Relaxed surfaces of In8S3P6 (Imm2)

Miller indices refer to the conventional cell with roughly a = 12.2 Å, b = 4.1 Å, c = 17.4 Å. A slab's termination, or an adsorbate's site, needn't be the most stable one. Unless it was free, the lattice is the bulk crystal's, which may come from another functional.

A (010) slab (40 In, 30 P and 15 S atoms), relaxed in r2SCAN+rVV10:
85
Lattice="12.3392 0 0 0 17.4543 0 0 0 22.5682" pbc="T T F"
S 6.17 10.589 6.448
P 6.17 15.824 6.824
P 2.065 4.3 6.881
P 10.274 4.3 6.881
P 2.103 10.02 6.9
P 10.236 10.02 6.9
P 6.17 4.376 6.977
S 2.042 16.062 7.208
S 10.297 16.062 7.208
In 0 5.528 7.503
In 4.137 11.368 7.493
In 8.202 11.368 7.493
In 4.067 5.533 7.648
In 8.272 5.533 7.648
In 0 11.268 7.554
In 4.177 17.098 7.571
In 8.162 17.098 7.571
In 1.893 2.947 9.095
In 10.446 2.947 9.095
In 6.17 3.005 9.147
In 6.17 14.637 9.115
S 0 1.455 9.19
P 4.067 1.557 9.194
P 8.273 1.557 9.194
P 0 7.35 9.225
In 2.08 8.805 9.153
In 10.259 8.805 9.153
P 0 13.184 9.214
P 4.124 13.154 9.241
P 8.215 13.154 9.241
In 2.068 14.664 9.187
In 10.271 14.664 9.187
S 4.218 7.439 9.274
S 8.121 7.439 9.274
In 4.1 0.101 11.284
In 8.239 0.101 11.284
P 2.063 4.37 11.284
P 10.276 4.37 11.284
P 6.17 4.465 11.284
In 0 5.843 11.284
In 4.069 5.901 11.284
In 8.27 5.901 11.284
S 6.17 10.145 11.284
P 2.109 10.216 11.284
P 10.23 10.216 11.284
In 4.245 11.638 11.284
In 8.094 11.638 11.284
In 0 11.682 11.284
P 6.17 16.045 11.284
S 2.031 16.085 11.284
S 10.308 16.085 11.284
P 0 7.35 13.343
S 4.218 7.439 13.294
S 8.121 7.439 13.294
P 4.124 13.154 13.327
P 8.215 13.154 13.327
S 0 1.455 13.378
P 4.067 1.557 13.374
P 8.273 1.557 13.374
In 6.17 3.005 13.421
In 2.08 8.805 13.415
In 10.259 8.805 13.415
P 0 13.184 13.354
In 2.068 14.664 13.381
In 10.271 14.664 13.381
In 1.893 2.947 13.473
In 10.446 2.947 13.473
In 6.17 14.637 13.453
In 4.067 5.533 14.92
In 8.272 5.533 14.92
In 0 11.268 15.014
In 4.177 17.098 14.997
In 8.162 17.098 14.997
In 0 5.528 15.065
In 4.137 11.368 15.075
In 8.202 11.368 15.075
S 2.042 16.062 15.36
S 10.297 16.062 15.36
P 6.17 4.376 15.591
P 2.065 4.3 15.687
P 10.274 4.3 15.687
P 2.103 10.02 15.668
P 10.236 10.02 15.668
P 6.17 15.824 15.744
S 6.17 10.589 16.12

A (101) slab (32 In, 24 P and 12 S atoms), relaxed in r2SCAN+rVV10 with the first 34 atoms held:
68
Lattice="8.2282 0 0 2.057 10.6877 0 0 0 34.4495" pbc="T T F"
P 2.057 1.152 13.145
P 6.171 1.152 13.145
P 4.114 4.755 13.1
P 8.228 4.755 13.1
P 2.057 8.33 13.127
P 6.171 8.33 13.127
In 2.057 5.952 13.946
In 6.171 5.952 13.946
In 4.114 2.377 13.951
In 8.228 2.377 13.951
In 4.114 9.47 14.12
In 8.228 9.47 14.12
S 4.114 2.3 16.482
S 8.228 2.3 16.482
P 2.057 5.974 16.461
P 6.171 5.974 16.461
S 4.114 9.61 16.532
S 8.228 9.61 16.532
In 2.057 3.586 17.246
In 6.171 3.586 17.246
In 4.114 7.29 17.204
In 8.228 7.29 17.204
S 0 0.002 19.733
S 4.114 0.002 19.733
P 2.057 3.523 19.784
P 6.171 3.523 19.784
P 4.114 7.161 19.763
P 8.228 7.161 19.763
In 2.057 8.33 20.649
In 6.171 8.33 20.649
In 2.057 1.151 20.69
In 6.171 1.151 20.69
In 4.114 4.765 20.662
In 8.228 4.765 20.662
In 2.053 1.29 7.527
In 6.167 1.29 7.527
P 4.115 0.076 9.547
P 8.229 0.076 9.547
P 2.059 3.53 9.498
P 6.173 3.53 9.498
S 4.116 7.121 9.755
S 8.23 7.121 9.755
In 4.116 4.641 10.493
In 8.23 4.641 10.493
In 2.059 8.409 10.553
In 6.173 8.409 10.553
In 2.059 1.245 10.651
In 6.173 1.245 10.651
P 2.03 8.382 23.123
P 6.144 8.382 23.123
P 2.217 1.171 23.242
P 6.331 1.171 23.242
P 3.964 4.807 23.344
P 8.078 4.807 23.344
In 4.306 2.405 24.099
In 8.42 2.405 24.099
In 4.086 9.448 24.071
In 8.2 9.448 24.071
In 1.869 6.112 24.18
In 5.983 6.112 24.18
S 5.31 6.965 26.544
S 9.424 6.965 26.544
P 4.004 8.577 26.537
P 8.118 8.577 26.537
S 0.755 1.861 26.57
S 4.869 1.861 26.57
In 2.933 0.277 26.775
In 7.047 0.277 26.775

A (001) slab (32 In, 24 P and 12 S atoms), relaxed in r2SCAN+rVV10 with the first 34 atoms held:
68
Lattice="8.2282 0 0 0 12.3392 0 0 0 30.463" pbc="T T F"
P 2.057 0 11.472
P 6.171 0 11.472
P 2.057 4.129 11.555
P 6.171 4.129 11.555
P 2.057 8.211 11.555
P 6.171 8.211 11.555
In 0 0 12.994
In 4.114 0 12.994
In 0 4.281 13.059
In 4.114 4.281 13.059
In 0 8.058 13.059
In 4.114 8.058 13.059
P 0 2.117 14.431
P 4.114 2.117 14.431
P 0 10.222 14.431
P 4.114 10.222 14.431
S 0 6.17 14.566
S 4.114 6.17 14.566
In 2.057 2.068 15.897
In 6.171 2.068 15.897
In 2.057 10.271 15.897
In 6.171 10.271 15.897
P 2.057 0 17.348
P 6.171 0 17.348
S 2.057 4.179 17.295
S 6.171 4.179 17.295
S 2.057 8.16 17.295
S 6.171 8.16 17.295
In 0 0 18.813
In 4.114 0 18.813
In 0 4.061 18.786
In 4.114 4.061 18.786
In 0 8.279 18.786
In 4.114 8.279 18.786
In 7.965 8.514 6.588
In 2.949 8.405 7.132
In 4.791 4.155 7.668
In 7.591 4.195 7.729
P 0.098 6.416 8.481
P 4.107 6.376 8.497
S 4.094 1.948 8.571
S 0.027 1.961 8.572
S 4.055 10.318 8.579
S 8.208 10.347 8.593
In 6.222 6.233 10.035
In 6.148 10.221 10.033
In 2.062 2.101 10.111
In 6.172 2.062 10.129
In 2.087 6.161 10.064
In 2.009 10.245 10.084
P 4.114 2.017 20.203
P 0 6.099 20.18
P 4.114 6.229 20.175
P 0.001 10.331 20.205
P 0 2.075 20.356
P 4.114 10.265 20.368
In 2.079 5.909 21.739
In 6.15 5.909 21.739
In 2.154 2.077 21.843
In 6.075 2.077 21.843
In 1.978 10.534 21.819
In 6.251 10.534 21.818
P 1.022 8.199 22.751
P 7.206 8.199 22.75
S 2.051 0.083 23.272
S 6.177 0.083 23.271
P 3.001 4.093 23.273
P 5.229 4.092 23.274

A (001) slab (32 In, 24 P and 12 S atoms), relaxed in r2SCAN+rVV10 with the first 34 atoms held:
68
Lattice="8.2282 0 0 0 12.3392 0 0 0 30.463" pbc="T T F"
P 2.057 0 11.472
P 6.171 0 11.472
P 2.057 4.129 11.555
P 6.171 4.129 11.555
P 2.057 8.211 11.555
P 6.171 8.211 11.555
In 0 0 12.994
In 4.114 0 12.994
In 0 4.281 13.059
In 4.114 4.281 13.059
In 0 8.058 13.059
In 4.114 8.058 13.059
P 0 2.117 14.431
P 4.114 2.117 14.431
P 0 10.222 14.431
P 4.114 10.222 14.431
S 0 6.17 14.566
S 4.114 6.17 14.566
In 2.057 2.068 15.897
In 6.171 2.068 15.897
In 2.057 10.271 15.897
In 6.171 10.271 15.897
P 2.057 0 17.348
P 6.171 0 17.348
S 2.057 4.179 17.295
S 6.171 4.179 17.295
S 2.057 8.16 17.295
S 6.171 8.16 17.295
In 0 0 18.813
In 4.114 0 18.813
In 0 4.061 18.786
In 4.114 4.061 18.786
In 0 8.279 18.786
In 4.114 8.279 18.786
In 7.981 8.509 6.584
In 2.957 8.391 7.143
In 4.771 4.15 7.589
In 7.577 4.193 7.722
P 0.098 6.412 8.482
P 4.111 6.362 8.5
S 0.025 1.962 8.576
S 4.097 1.954 8.573
S 4.055 10.32 8.581
S 8.207 10.35 8.594
In 6.219 6.23 10.031
In 6.147 10.22 10.032
In 2.065 2.103 10.106
In 6.165 2.065 10.124
In 2.088 6.158 10.06
In 2.008 10.245 10.082
P 4.114 2.016 20.207
P 0 6.098 20.182
P 4.114 6.231 20.178
P 0 10.331 20.209
P 0 2.076 20.363
P 4.114 10.265 20.371
In 2.075 5.956 21.739
In 6.153 5.956 21.739
In 2.151 2.042 21.842
In 6.077 2.042 21.841
In 1.978 10.517 21.821
In 6.251 10.517 21.82
P 1.027 8.203 22.79
P 7.201 8.203 22.789
P 3.014 4.093 23.222
P 5.215 4.093 23.222
S 2.053 0.066 23.281
S 6.175 0.066 23.281

A (101) slab (48 In, 36 P and 18 S atoms), relaxed in r2SCAN+rVV10 with the first 51 atoms held:
102
Lattice="10.8838 0 0 -2.3327 12.1198 0 0 0 34.5332" pbc="T T F"
P 4.67 0.899 13.142
P 3.892 4.939 13.142
P 3.115 8.979 13.142
P 0.742 2.238 13.187
P 7.791 3.594 13.169
P -0.036 6.278 13.187
P 7.014 7.634 13.169
P -0.813 10.317 13.187
P 6.236 11.674 13.169
In 2.334 0.449 13.993
In 5.456 3.145 13.988
In 1.557 4.489 13.993
In 4.678 7.185 13.988
In 0.779 8.529 13.993
In 3.901 11.225 13.988
In 9.299 1.79 14.162
In 8.522 5.83 14.162
In 7.744 9.87 14.162
S 2.259 0.435 16.524
P 5.477 3.149 16.502
S 1.481 4.475 16.524
P 4.7 7.189 16.502
S 0.704 8.515 16.524
P 3.922 11.229 16.502
S 9.437 1.816 16.574
S 8.659 5.856 16.574
S 7.882 9.896 16.574
In 7.158 1.378 17.246
In 6.381 5.418 17.246
In 5.603 9.458 17.246
In 3.132 2.698 17.288
In 2.355 6.738 17.288
In 1.577 10.778 17.288
S 0.002 0 19.774
P 7.032 1.353 19.805
P 3.07 2.686 19.826
S -0.775 4.04 19.774
P 6.254 5.393 19.805
P 2.293 6.726 19.826
S -1.553 8.08 19.774
P 5.477 9.433 19.805
P 1.515 10.766 19.826
In 4.68 0.901 20.704
In 0.741 2.237 20.732
In 7.791 3.594 20.691
In 3.902 4.941 20.704
In -0.036 6.277 20.732
In 7.013 7.634 20.691
In 3.124 8.981 20.704
In -0.814 10.317 20.732
In 6.236 11.674 20.691
In -0.13 6.26 7.499
In 2.268 0.434 8.475
P -0.776 4.113 9.53
P 2.227 6.712 9.478
P -1.529 8.017 9.53
S 7.017 1.371 9.742
P 3.089 2.626 9.655
S 5.433 9.399 9.747
P 1.518 10.834 9.664
P 0.069 0.011 9.796
S 6.195 5.384 9.756
In 3.796 5.044 10.539
In 3.06 8.845 10.536
In 7.879 3.659 10.631
In 7.111 7.617 10.626
In 6.19 11.652 10.613
In 4.697 0.914 10.657
In 0.698 2.387 10.665
In -0.019 6.283 10.7
In -0.795 10.163 10.667
P 4.662 0.968 23.243
P 0.811 2.205 23.241
P 3.923 4.979 23.24
P 0.013 6.174 23.198
P 6.988 7.636 23.245
P 7.811 3.669 23.264
P 3.012 8.956 23.272
P -0.769 10.291 23.257
P 6.245 11.664 23.264
In 3.842 11.227 23.969
In 9.348 1.836 24.067
In 5.471 3.213 24.143
In 1.636 4.449 24.141
In 2.368 0.413 24.168
In 8.593 5.917 24.224
In 4.651 7.22 24.17
In 0.667 8.391 24.187
In 7.807 9.837 24.183
S 0.023 7.834 26.549
S 2.44 0.249 26.602
S 5.505 3.291 26.607
S 1.844 4.16 26.552
S 4.347 7.414 26.598
S 3.766 11.341 26.564
P 9.473 1.958 26.707
P 9.168 6.625 26.669
In 7.036 1.502 26.769
In -0.512 4.433 26.806
In 5.475 9.502 26.776
P 7.921 9.673 26.774
In -2.243 12.041 26.828
